Relaxed structures from a DFT study of these cases:
- bis(cyclopentadienyl)ruthenium adsorbed on a full inhibitor layer of butylphosphonic acid (bound by BuPO3H2 + OH* → PC4H10O3* + H2O; 0.7 per nm²) on methylated amorphous SiO2 (a model of SiOCH), with 2.8 Si-CH3 and 1.4 OH per nm²
- the reaction [C4H9O3P]H* + RuCp2 → [C4H9O3P]Ru(C5H5)* + CpH (RuCp2 = bis(cyclopentadienyl)ruthenium) at a full inhibitor layer of butylphosphonic acid (bound by BuPO3H2 + OH* → PC4H10O3* + H2O; 0.7 per nm²) on methylated amorphous SiO2 (a model of SiOCH), with 2.8 Si-CH3 and 1.4 OH per nm²
- the reaction O-H* + RuCp2 → O-Ru(C5H5)* + CpH (RuCp2 = bis(cyclopentadienyl)ruthenium) at a full inhibitor layer of butylphosphonic acid (bound by BuPO3H2 + OH* → PC4H10O3* + H2O; 0.7 per nm²) on methylated amorphous SiO2 (a model of SiOCH), with 2.8 Si-CH3 and 1.4 OH per nm²

They can include metastable forms and reference structures, such as a clean host or a free molecule. Learned potentials proposed many of the starting structures, and made any amorphous part.

A slab (C18H39O58PRuSi29), relaxed in r2SCAN+rVV10 with the first 34 atoms held:
146
Lattice="12.0481 0 0 -0.1842 12.0409 0 0 0 27.5" pbc="T T F"
H 6.495 8.504 6
H 1.397 2.37 6.221
H 5.891 4.253 6.189
H 11.44 11.547 6.235
O 0.269 11.591 6.618
O 0.771 2.226 6.933
O 8.161 3.645 7.092
H 10.633 4.226 7.212
Si 6.606 3.958 7.436
Si 6.571 8.685 7.449
Si 0.771 0.764 7.654
O 7.192 10.182 7.743
H 2.94 4.14 7.884
Si 9.444 3.98 8.027
O 5.941 2.668 8.148
O 7.549 7.546 8.092
O 5.076 8.57 8.086
O 2.237 0.405 8.21
O 6.488 5.182 8.481
O 9.145 0.083 8.704
O 11.695 0.874 8.784
O 9.067 5.368 8.81
O 3.884 10.753 8.875
O 9.703 2.679 8.951
Si 7.654 6.183 8.968
Si 7.948 10.878 9
Si 3.326 0.06 9.347
Si 10.2 1.178 9.301
Si 4.285 9.267 9.312
O 8.806 9.659 9.647
O 2.968 8.441 9.835
O 6.863 11.426 10.101
O 5.329 9.28 10.562
O 2.308 11.819 10.685
Si 3.011 4.297 9.331
O 2.987 5.89 9.483
O 4.472 1.167 9.662
Si 5.363 2.518 9.667
O 4.383 3.751 9.988
O 1.804 3.578 10.146
O 7.297 6.471 10.508
Si 2.839 7.028 10.59
O 6.536 2.639 10.803
O 10.316 1.08 10.904
Si 9.203 9.487 11.219
O 1.396 6.803 11.305
O 11.729 3.241 11.533
O 10.676 10.031 11.512
O 4.13 7.034 11.587
Si 1.3 3.298 11.66
O 9.018 7.97 11.719
Si 7.089 11.474 11.715
Si 10.465 2.327 11.922
O 9.044 3.158 11.87
Si 7.676 7.088 11.944
Si 4.976 8.397 11.918
Si 7.575 2.423 12.029
Si 2.006 0.286 12.137
O 7.928 0.858 12.053
O 8.17 10.357 12.098
O 1.981 1.926 12.228
O 0.301 11.86 12.315
O 6.415 7.958 12.518
O 1.66 4.568 12.634
O 5.862 11.289 12.749
Si 1.126 6.111 12.756
Si 11.457 10.62 12.802
O 4.011 9.251 12.878
O 7.999 5.93 12.996
O 2.742 11.582 13.236
O 0.341 9.383 13.256
O 10.756 1.823 13.422
O 11.665 6.108 13.364
O 7.059 2.778 13.527
H 9.27 3.895 13.717
O 1.897 7.13 13.769
O 10.401 11.248 13.895
Si 3.354 10.266 13.965
Si 1.143 8.484 14.34
H 3.074 3.611 14.387
Si 5.948 11.273 14.414
Si 10.264 0.699 14.468
Si 8.484 5.75 14.541
H 4.654 2.87 14.573
O 9.204 4.28 14.601
H 8.254 10.373 14.713
O 8.722 0.998 14.781
H 7.012 9.132 14.764
O 6.188 0.758 14.933
Si 7.349 1.884 14.896
Si 11.244 6.529 14.921
O 9.652 6.839 14.914
O 2.345 9.394 14.885
O 4.519 10.735 14.96
C 3.772 3.204 15.12
C 7.251 10.154 15.067
H 2.951 1.21 15.259
O 0 7.912 15.336
H 6.214 5.376 15.375
O 0.872 11.547 15.531
H 6.75 7.033 15.607
H 1.14 2.844 15.712
C 7.066 5.991 15.67
H 4.067 4.025 15.781
O 11.038 0.954 15.889
C 3.128 2.07 15.907
H 11.328 4.289 15.963
H 3.057 6.524 16.041
H 0.789 5.202 16.195
C 11.748 5.274 16.164
H 4.786 8.577 16.196
H 7.245 10.195 16.16
P 0.243 0.227 16.523
C 1.813 2.535 16.519
C 7.271 2.773 16.498
H 6.358 3.36 16.593
H 3.806 1.723 16.697
H 8.131 3.414 16.671
H 7.298 5.788 16.715
C 3.7 6.743 16.88
C 4.631 7.823 16.953
H 1.998 3.437 17.111
H 11.417 5.601 17.154
H 7.25 2 17.271
C 1.102 1.518 17.417
H 2.351 10.554 17.368
H 0.536 8.561 17.455
O 11.397 11.365 17.621
H -0.067 10.657 17.945
H 1.814 1.019 18.084
H 0.356 2.003 18.054
C 3.781 6.008 18.104
C 5.295 7.751 18.216
C 2.142 9.934 18.229
C 1.177 8.868 18.269
H 3.203 5.133 18.359
Ru 3.17 8.062 18.526
H 6.059 8.426 18.57
C 4.768 6.631 18.93
C 2.802 9.972 19.497
C 1.254 8.254 19.559
H 3.583 10.659 19.783
H 5.066 6.307 19.916
H 0.655 7.425 19.902
C 2.258 8.933 20.314
H 2.551 8.706 21.327

A slab (C18H39O58PRuSi29), relaxed in r2SCAN+rVV10 with the first 34 atoms held:
146
Lattice="12.0481 0 0 -0.1842 12.0409 0 0 0 27.5" pbc="T T F"
H 6.495 8.504 6
H 1.397 2.37 6.221
H 5.891 4.253 6.189
H 11.44 11.547 6.235
O 0.269 11.591 6.618
O 0.771 2.226 6.933
O 8.161 3.645 7.092
H 10.633 4.226 7.212
Si 6.606 3.958 7.436
Si 6.571 8.685 7.449
Si 0.771 0.764 7.654
O 7.192 10.182 7.743
H 2.94 4.14 7.884
Si 9.444 3.98 8.027
O 5.941 2.668 8.148
O 7.549 7.546 8.092
O 5.076 8.57 8.086
O 2.237 0.405 8.21
O 6.488 5.182 8.481
O 9.145 0.083 8.704
O 11.695 0.874 8.784
O 9.067 5.368 8.81
O 3.884 10.753 8.875
O 9.703 2.679 8.951
Si 7.654 6.183 8.968
Si 7.948 10.878 9
Si 3.326 0.06 9.347
Si 10.2 1.178 9.301
Si 4.285 9.267 9.312
O 8.806 9.659 9.647
O 2.968 8.441 9.835
O 6.863 11.426 10.101
O 5.329 9.28 10.562
O 2.308 11.819 10.685
Si 3.012 4.3 9.332
O 3.003 5.893 9.473
O 4.471 1.165 9.662
Si 5.362 2.517 9.665
O 4.383 3.748 9.988
O 1.805 3.591 10.154
O 7.308 6.463 10.515
Si 2.847 7.026 10.585
O 6.541 2.634 10.791
O 10.325 1.092 10.906
Si 9.206 9.482 11.213
O 1.405 6.798 11.296
O 11.731 3.262 11.544
O 10.688 10.018 11.484
O 4.136 7.032 11.584
Si 1.304 3.313 11.672
O 9.021 7.97 11.72
Si 7.095 11.474 11.713
Si 10.467 2.343 11.921
O 9.04 3.163 11.868
Si 4.978 8.396 11.917
Si 7.572 2.425 12.023
Si 7.681 7.087 11.951
Si 1.999 0.285 12.137
O 7.93 0.859 12.056
O 8.179 10.358 12.093
O 1.965 1.923 12.221
O 0.302 11.838 12.343
O 6.417 7.96 12.517
O 1.682 4.577 12.645
O 5.865 11.281 12.741
Si 1.139 6.123 12.754
Si 11.431 10.603 12.796
O 4.005 9.256 12.865
O 8.015 5.949 13.022
O 11.67 6.108 13.339
O 0.267 9.365 13.319
O 2.721 11.592 13.261
O 10.754 1.836 13.424
O 7.038 2.79 13.51
H 9.235 3.884 13.72
O 1.886 7.163 13.762
O 10.334 11.252 13.834
Si 3.353 10.262 13.958
Si 10.235 0.699 14.438
Si 1.114 8.49 14.394
Si 5.946 11.277 14.405
O 9.172 4.254 14.611
Si 8.493 5.744 14.568
H 8.25 10.374 14.698
O 8.71 1.035 14.787
H 6.996 9.143 14.805
O 6.175 0.767 14.908
Si 7.323 1.907 14.885
Si 11.289 6.45 14.923
O 2.329 9.421 14.88
O 4.52 10.735 14.949
O 9.698 6.78 14.968
C 7.251 10.17 15.074
H 6.212 5.437 15.413
O 0.02 7.829 15.392
H 11.577 4.109 15.623
C 7.086 6.021 15.702
H 6.797 7.073 15.658
O 11.083 0.836 15.836
H 3.16 6.573 15.772
C 11.842 5.084 16.033
O 0.333 10.799 16.019
H 0.877 5.138 16.171
H 7.258 10.248 16.165
H 4.562 8.778 16.424
H 2.45 0.221 16.516
H 3.506 2.503 16.474
C 7.21 2.799 16.483
H 6.299 3.393 16.556
H 8.07 3.435 16.672
H 7.32 5.799 16.743
C 3.768 6.695 16.656
P 11.448 11.684 16.73
H 4.668 1.253 16.895
H 10.163 9.996 16.934
H 11.384 5.171 17.021
C 4.525 7.86 16.991
H 1.031 2.191 17.149
C 3.767 1.761 17.235
O 10.126 10.921 17.213
H 7.163 2.032 17.26
C 2.631 0.773 17.441
H 3.548 4.732 17.714
C 3.981 5.721 17.68
H 0.24 7.44 17.832
H 1.487 9.801 17.796
C 1.346 1.456 17.898
H 2.923 0.021 18.184
C 0.191 0.488 18.182
H 4.003 2.298 18.159
C 5.209 7.602 18.219
H 11.385 1.008 18.624
C 4.871 6.281 18.647
Ru 3.064 7.499 18.553
C 0.905 7.801 18.599
C 1.563 9.069 18.587
H 5.867 8.286 18.732
H 1.543 2.021 18.815
H 0.314 11.749 18.887
H 5.231 5.792 19.539
C 1.3 7.104 19.781
C 2.363 9.156 19.769
H 0.971 6.121 20.079
H 2.987 9.989 20.055
C 2.202 7.941 20.505
H 2.675 7.702 21.445

A slab (C18H39O58PRuSi29), relaxed in r2SCAN+rVV10 with the first 34 atoms held:
146
Lattice="12.0481 0 0 -0.1842 12.0409 0 0 0 27.5" pbc="T T F"
H 6.495 8.504 6
H 1.397 2.37 6.221
H 5.891 4.253 6.189
H 11.44 11.547 6.235
O 0.269 11.591 6.618
O 0.771 2.226 6.933
O 8.161 3.645 7.092
H 10.633 4.226 7.212
Si 6.606 3.958 7.436
Si 6.571 8.685 7.449
Si 0.771 0.764 7.654
O 7.192 10.182 7.743
H 2.94 4.14 7.884
Si 9.444 3.98 8.027
O 5.941 2.668 8.148
O 7.549 7.546 8.092
O 5.076 8.57 8.086
O 2.237 0.405 8.21
O 6.488 5.182 8.481
O 9.145 0.083 8.704
O 11.695 0.874 8.784
O 9.067 5.368 8.81
O 3.884 10.753 8.875
O 9.703 2.679 8.951
Si 7.654 6.183 8.968
Si 7.948 10.878 9
Si 3.326 0.06 9.347
Si 10.2 1.178 9.301
Si 4.285 9.267 9.312
O 8.806 9.659 9.647
O 2.968 8.441 9.835
O 6.863 11.426 10.101
O 5.329 9.28 10.562
O 2.308 11.819 10.685
Si 3.009 4.294 9.328
O 3 5.888 9.472
O 4.472 1.164 9.661
Si 5.361 2.517 9.664
O 4.378 3.746 9.99
O 1.797 3.575 10.134
O 7.313 6.456 10.519
Si 2.844 7.025 10.579
O 6.536 2.637 10.792
O 10.317 1.085 10.905
Si 9.202 9.49 11.22
O 1.393 6.801 11.274
O 11.723 3.247 11.533
O 10.674 10.031 11.521
Si 1.295 3.297 11.65
O 4.131 7.03 11.581
O 9.021 7.972 11.718
Si 7.087 11.478 11.715
Si 10.456 2.335 11.92
O 9.035 3.165 11.865
Si 4.979 8.392 11.914
Si 7.569 2.426 12.022
Si 7.685 7.086 11.953
Si 1.997 0.278 12.137
O 7.93 0.862 12.051
O 8.16 10.354 12.097
O 1.965 1.919 12.215
O 0.301 11.836 12.347
O 6.415 7.952 12.516
O 1.669 4.571 12.611
Si 1.135 6.116 12.728
O 5.856 11.306 12.747
Si 11.433 10.61 12.831
O 4.018 9.255 12.868
O 8.02 5.962 13.039
O 2.731 11.584 13.248
O 11.677 6.109 13.336
O 0.278 9.355 13.317
O 10.737 1.833 13.423
O 7.033 2.792 13.509
H 9.221 3.889 13.724
O 1.91 7.138 13.733
O 10.346 11.263 13.876
Si 3.356 10.26 13.957
H 3.175 4.239 14.42
Si 1.145 8.465 14.36
Si 5.933 11.3 14.412
Si 10.224 0.71 14.463
H 4.379 2.957 14.466
O 9.163 4.257 14.616
Si 8.516 5.761 14.579
H 8.244 10.399 14.718
O 8.686 1.024 14.78
H 6.992 9.168 14.768
O 6.146 0.789 14.925
Si 7.313 1.913 14.89
Si 11.317 6.454 14.926
O 2.353 9.386 14.873
O 9.732 6.783 14.97
O 4.511 10.743 14.957
H 1.415 2.555 15.108
C 3.876 3.716 15.07
C 7.239 10.188 15.071
H 2.587 1.26 15.282
H 4.62 4.442 15.398
O 0.076 7.818 15.392
H 6.225 5.601 15.454
O 0.618 11.253 15.634
C 2.105 2.082 15.819
H 11.379 4.147 15.793
C 7.151 6.09 15.751
H 6.966 7.165 15.761
O 11.003 0.953 15.882
H 0.905 4.955 15.921
C 11.873 5.089 16.029
H 4.73 8.419 16.139
H 7.229 10.231 16.164
C 3.16 3.089 16.254
H 2.863 6.493 16.294
P 0.199 0.216 16.523
C 7.228 2.807 16.488
H 6.36 3.463 16.547
H 8.126 3.382 16.695
H 7.389 5.797 16.774
H 3.881 2.586 16.91
H 2.69 3.87 16.862
C 1.319 1.524 17.004
C 4.561 7.77 16.985
H 11.68 5.339 17.075
C 3.561 6.755 17.074
H 7.117 2.042 17.261
H 2.573 10.766 17.28
H 0.747 2.306 17.514
H 0.61 8.939 17.46
H 2.001 1.09 17.744
O 11.42 11.689 17.861
C 5.274 7.798 18.223
C 2.318 10.213 18.171
H -0.083 10.969 18.223
C 1.27 9.235 18.263
C 3.651 6.16 18.371
H 6.097 8.454 18.466
Ru 3.189 8.282 18.58
H 3.03 5.362 18.75
C 4.711 6.803 19.081
C 2.978 10.268 19.438
C 1.296 8.687 19.587
H 3.811 10.906 19.69
H 0.631 7.93 19.972
H 5.033 6.574 20.085
C 2.351 9.324 20.309
H 2.621 9.133 21.335

A slab (C8H29O58PSi29), relaxed in r2SCAN+rVV10 with the first 34 atoms held:
125
Lattice="12.0481 0 0 -0.1842 12.0409 0 0 0 25" pbc="T T F"
H 6.495 8.504 6
H 1.397 2.37 6.221
H 5.891 4.253 6.189
H 11.44 11.547 6.235
O 0.269 11.591 6.618
O 0.771 2.226 6.933
O 8.161 3.645 7.092
H 10.633 4.226 7.212
Si 6.606 3.958 7.436
Si 6.571 8.685 7.449
Si 0.771 0.764 7.654
O 7.192 10.182 7.744
H 2.94 4.14 7.884
Si 9.444 3.98 8.027
O 5.941 2.668 8.148
O 7.549 7.546 8.092
O 5.076 8.57 8.086
O 2.237 0.405 8.21
O 6.488 5.182 8.481
O 9.145 0.083 8.704
O 11.695 0.874 8.784
O 9.067 5.368 8.81
O 3.884 10.753 8.875
O 9.703 2.679 8.951
Si 7.654 6.183 8.968
Si 7.948 10.878 9.001
Si 3.326 0.06 9.347
Si 10.2 1.178 9.301
Si 4.285 9.267 9.312
O 8.806 9.659 9.647
O 2.968 8.441 9.835
O 6.863 11.426 10.101
O 5.329 9.28 10.562
O 2.308 11.819 10.685
Si 3.01 4.295 9.33
O 2.995 5.889 9.473
O 4.471 1.165 9.662
Si 5.361 2.517 9.665
O 4.381 3.749 9.988
O 1.803 3.575 10.142
O 7.312 6.457 10.518
Si 2.842 7.025 10.582
O 6.536 2.634 10.796
O 10.321 1.088 10.905
Si 9.205 9.486 11.216
O 1.394 6.804 11.283
O 11.725 3.254 11.534
O 10.682 10.027 11.501
O 4.133 7.027 11.579
Si 1.297 3.304 11.658
O 9.023 7.971 11.718
Si 7.092 11.475 11.714
Si 10.46 2.34 11.921
O 9.035 3.164 11.869
Si 4.978 8.391 11.912
Si 7.57 2.423 12.025
Si 7.685 7.088 11.951
Si 2.001 0.279 12.139
O 7.934 0.859 12.054
O 8.168 10.353 12.095
O 1.961 1.919 12.222
O 0.308 11.83 12.359
O 6.416 7.954 12.514
O 1.669 4.577 12.621
Si 1.132 6.125 12.74
O 5.861 11.298 12.744
Si 11.429 10.6 12.818
O 4.011 9.252 12.862
O 8.019 5.961 13.035
O 11.668 6.111 13.338
O 0.26 9.348 13.324
O 2.731 11.586 13.257
O 10.746 1.839 13.424
O 7.034 2.782 13.514
H 9.213 3.886 13.736
O 1.897 7.154 13.742
O 10.337 11.262 13.85
Si 3.36 10.253 13.959
Si 1.125 8.474 14.385
Si 5.942 11.285 14.408
Si 10.239 0.705 14.453
H 4.242 2.722 14.505
H 3.028 3.998 14.539
O 9.139 4.253 14.627
Si 8.499 5.759 14.58
H 7.026 9.16 14.741
H 8.261 10.408 14.719
O 8.708 1.029 14.793
O 6.165 0.773 14.926
Si 7.324 1.904 14.893
Si 11.307 6.447 14.93
O 2.337 9.407 14.874
O 9.716 6.773 14.984
O 4.522 10.732 14.951
C 3.764 3.468 15.145
C 7.256 10.178 15.06
H 2.482 1.025 15.342
H 1.305 2.328 15.29
H 4.523 4.193 15.445
H 6.211 5.513 15.41
O 0.059 7.807 15.406
H 11.437 4.11 15.71
C 7.096 6.066 15.722
H 6.848 7.13 15.699
O 11.058 0.906 15.854
C 2.03 1.823 15.938
O 0.349 10.903 15.885
H 0.905 5 15.977
C 11.862 5.066 16.016
H 7.231 10.206 16.153
C 3.111 2.813 16.352
C 7.23 2.79 16.496
P 0.071 0.029 16.646
H 6.351 3.431 16.559
H 8.119 3.378 16.706
H 7.332 5.803 16.753
H 3.864 2.29 16.953
H 2.671 3.578 17.002
C 1.304 1.216 17.14
H 11.582 5.255 17.055
H 7.129 2.019 17.264
H 0.811 1.989 17.738
H 2.006 0.69 17.794
H 10.921 10.772 18.002
O 11.196 11.696 18.011

A slab (C8H29O58PSi29), relaxed in r2SCAN+rVV10 with the first 34 atoms held:
125
Lattice="12.0481 0 0 -0.1842 12.0409 0 0 0 25" pbc="T T F"
H 6.495 8.504 6
H 1.397 2.37 6.221
H 5.891 4.253 6.189
H 11.44 11.547 6.235
O 0.269 11.591 6.618
O 0.771 2.226 6.933
O 8.161 3.645 7.092
H 10.633 4.226 7.212
Si 6.606 3.958 7.436
Si 6.571 8.685 7.449
Si 0.771 0.764 7.654
O 7.192 10.182 7.744
H 2.94 4.14 7.884
Si 9.444 3.98 8.027
O 5.941 2.668 8.148
O 7.549 7.546 8.092
O 5.076 8.57 8.086
O 2.237 0.405 8.21
O 6.488 5.182 8.481
O 9.145 0.083 8.704
O 11.695 0.874 8.784
O 9.067 5.368 8.81
O 3.884 10.753 8.875
O 9.703 2.679 8.951
Si 7.654 6.183 8.968
Si 7.948 10.878 9.001
Si 3.326 0.06 9.347
Si 10.2 1.178 9.301
Si 4.285 9.267 9.312
O 8.806 9.659 9.647
O 2.968 8.441 9.835
O 6.863 11.426 10.101
O 5.329 9.28 10.562
O 2.308 11.819 10.685
Si 3.006 4.294 9.335
O 2.987 5.888 9.478
O 4.474 1.165 9.661
Si 5.364 2.518 9.667
O 4.38 3.748 9.989
O 1.802 3.585 10.163
O 7.307 6.462 10.515
Si 2.845 7.026 10.586
O 6.541 2.641 10.799
O 10.311 1.08 10.907
Si 9.211 9.486 11.213
O 1.406 6.8 11.309
O 10.692 10.017 11.485
O 11.729 3.229 11.562
O 4.139 7.027 11.577
Si 1.301 3.294 11.678
O 9.023 7.971 11.718
Si 7.09 11.468 11.714
Si 10.465 2.312 11.944
O 9.046 3.149 11.896
Si 7.681 7.094 11.946
Si 4.977 8.395 11.916
Si 7.571 2.422 12.032
Si 2.011 0.282 12.14
O 7.919 0.856 12.063
O 8.181 10.359 12.094
O 1.985 1.922 12.238
O 0.305 11.847 12.29
O 6.418 7.962 12.515
O 1.651 4.567 12.654
O 5.864 11.271 12.747
Si 1.129 6.114 12.759
Si 11.463 10.61 12.779
O 4.005 9.232 12.882
O 8.007 5.958 13.024
O 0.332 9.36 13.244
O 2.778 11.576 13.21
O 10.754 1.794 13.445
O 11.662 6.152 13.358
O 7.044 2.785 13.525
H 9.222 3.907 13.755
O 1.901 7.124 13.78
O 10.36 11.214 13.845
Si 3.361 10.263 13.963
Si 1.154 8.483 14.33
Si 5.944 11.269 14.411
Si 10.235 0.654 14.463
O 9.172 4.301 14.637
Si 8.484 5.785 14.57
H 7.022 9.146 14.748
H 8.26 10.388 14.714
O 8.705 1.001 14.786
O 6.164 0.761 14.918
Si 7.327 1.884 14.89
H 2.721 3.622 14.887
Si 11.267 6.545 14.928
O 2.339 9.405 14.887
H 4.375 3.044 15.005
O 9.673 6.848 14.958
O 4.524 10.722 14.962
C 7.258 10.163 15.065
O 0.851 11.63 15.138
H 6.205 5.46 15.398
O 0.012 7.943 15.363
H 2.813 1.179 15.471
C 3.465 3.224 15.581
C 7.067 6.053 15.707
H 6.777 7.105 15.677
H 11.397 4.266 15.809
O 10.994 0.765 15.919
H 0.857 5.163 16.09
C 11.815 5.231 16.09
C 2.966 1.943 16.236
H 7.244 10.193 16.158
H 0.939 2.659 16.337
H 3.678 4.001 16.322
P 0.047 11.956 16.324
C 7.236 2.777 16.488
H 6.345 3.402 16.55
H 11.574 9.871 16.586
H 8.115 3.384 16.684
H 7.311 5.805 16.741
H 3.725 1.546 16.919
C 1.662 2.172 16.998
H 11.498 5.462 17.11
O 11.531 10.689 17.105
H 7.154 2.012 17.265
C 1.033 0.896 17.579
H 1.837 2.876 17.818
H 1.791 0.259 18.045
H 0.285 1.126 18.343

A slab (C18H39O58PRuSi29), relaxed in r2SCAN+rVV10 with the first 34 atoms held:
146
Lattice="12.0481 0 0 -0.1842 12.0409 0 0 0 27.5" pbc="T T F"
H 6.495 8.504 6
H 1.397 2.37 6.221
H 5.891 4.253 6.189
H 11.44 11.547 6.235
O 0.269 11.591 6.618
O 0.771 2.226 6.933
O 8.161 3.645 7.092
H 10.633 4.226 7.212
Si 6.606 3.958 7.436
Si 6.571 8.685 7.449
Si 0.771 0.764 7.654
O 7.192 10.182 7.743
H 2.94 4.14 7.884
Si 9.444 3.98 8.027
O 5.941 2.668 8.148
O 7.549 7.546 8.092
O 5.076 8.57 8.086
O 2.237 0.405 8.21
O 6.488 5.182 8.481
O 9.145 0.083 8.704
O 11.695 0.874 8.784
O 9.067 5.368 8.81
O 3.884 10.753 8.875
O 9.703 2.679 8.951
Si 7.654 6.183 8.968
Si 7.948 10.878 9
Si 3.326 0.06 9.347
Si 10.2 1.178 9.301
Si 4.285 9.267 9.312
O 8.806 9.659 9.647
O 2.968 8.441 9.835
O 6.863 11.426 10.101
O 5.329 9.28 10.562
O 2.308 11.819 10.685
Si 3.017 4.289 9.317
O 3.066 5.888 9.421
O 4.481 1.155 9.66
Si 5.362 2.513 9.663
O 4.369 3.73 9.996
O 1.785 3.598 10.111
O 7.335 6.391 10.542
Si 2.876 7.007 10.534
O 6.534 2.655 10.785
O 10.351 1.101 10.906
O 1.413 6.757 11.189
Si 9.193 9.475 11.205
O 10.677 10.007 11.477
Si 1.334 3.292 11.64
O 11.761 3.266 11.581
O 4.14 7.022 11.564
O 9.057 3.197 11.726
O 9.029 7.953 11.657
Si 7.099 11.491 11.733
Si 10.457 2.379 11.906
Si 5.001 8.373 11.909
O 7.919 0.891 12.034
Si 7.616 2.476 11.976
Si 7.728 7.034 11.97
Si 1.982 0.277 12.131
O 8.178 10.359 12.098
O 1.992 1.905 12.166
O 0.296 11.799 12.324
O 6.438 7.921 12.49
O 1.8 4.559 12.578
Si 1.198 6.077 12.641
Si 11.397 10.598 12.788
O 4.048 9.204 12.924
O 5.927 11.29 12.852
O 8.139 6.02 13.145
O 11.741 6.003 13.23
O 2.713 11.517 13.19
O 10.656 1.861 13.421
O 0.15 9.329 13.397
O 7.156 2.881 13.479
O 1.923 7.171 13.626
Si 3.324 10.235 13.941
O 10.345 11.255 13.852
H 4.025 5.742 13.995
H 9.867 8.35 14.12
H 5.772 5.519 14.204
H 8.199 8.876 14.208
Si 1.063 8.375 14.332
Si 10.189 0.697 14.426
Si 5.845 11.442 14.509
O 8.638 0.943 14.75
C 4.86 5.839 14.702
Si 8.515 6.443 14.717
C 8.94 8.245 14.687
Si 7.35 1.974 14.835
H 5.309 8.097 14.771
O 6.055 0.983 14.884
Si 11.529 6.056 14.875
O 2.204 9.435 14.865
O 1.34 1.148 14.971
O 4.409 10.818 14.97
O 9.974 5.775 15.155
C 4.955 7.227 15.299
O 0.057 7.57 15.334
H 0.229 3.776 15.365
H 8.07 10.647 15.375
H 1.561 4.915 15.558
C 7.018 10.548 15.61
C 0.492 4.773 15.727
O 7.409 5.877 15.686
H 9.14 8.632 15.688
H 6.763 9.492 15.696
O 10.995 0.852 15.855
H 1.191 10.753 15.933
C 4.612 5.102 15.996
P 0.511 0.696 16.097
H 4.613 4.024 16.089
H 8.509 3.503 16.31
C 7.573 2.942 16.369
C 4.138 7.302 16.45
O 0.493 11.191 16.451
H 6.789 3.671 16.559
H 6.845 11.006 16.591
H 0.315 4.811 16.806
H 3.224 0.315 16.932
C 3.933 5.953 16.895
H 3.76 8.198 16.92
H 2.505 2.67 16.998
Ru 6.018 6.494 17.097
H 7.637 2.238 17.203
H 4.979 2.017 17.384
C 0.773 1.577 17.641
H 0.117 2.45 17.617
C 2.232 2.006 17.824
H 3.378 5.653 17.772
H 7.961 8.638 17.753
C 3.227 0.852 17.886
H 8.766 6.073 17.949
H 5.35 0.509 18.205
C 4.641 1.338 18.168
C 7.406 7.826 18.193
C 7.853 6.476 18.358
H 0.435 0.937 18.462
H 2.911 0.137 18.654
H 2.304 2.595 18.746
C 6.098 7.897 18.754
H 5.48 8.78 18.804
C 6.86 5.719 19.022
H 4.695 1.87 19.123
H 6.918 4.675 19.284
C 5.754 6.599 19.254
H 4.833 6.338 19.752
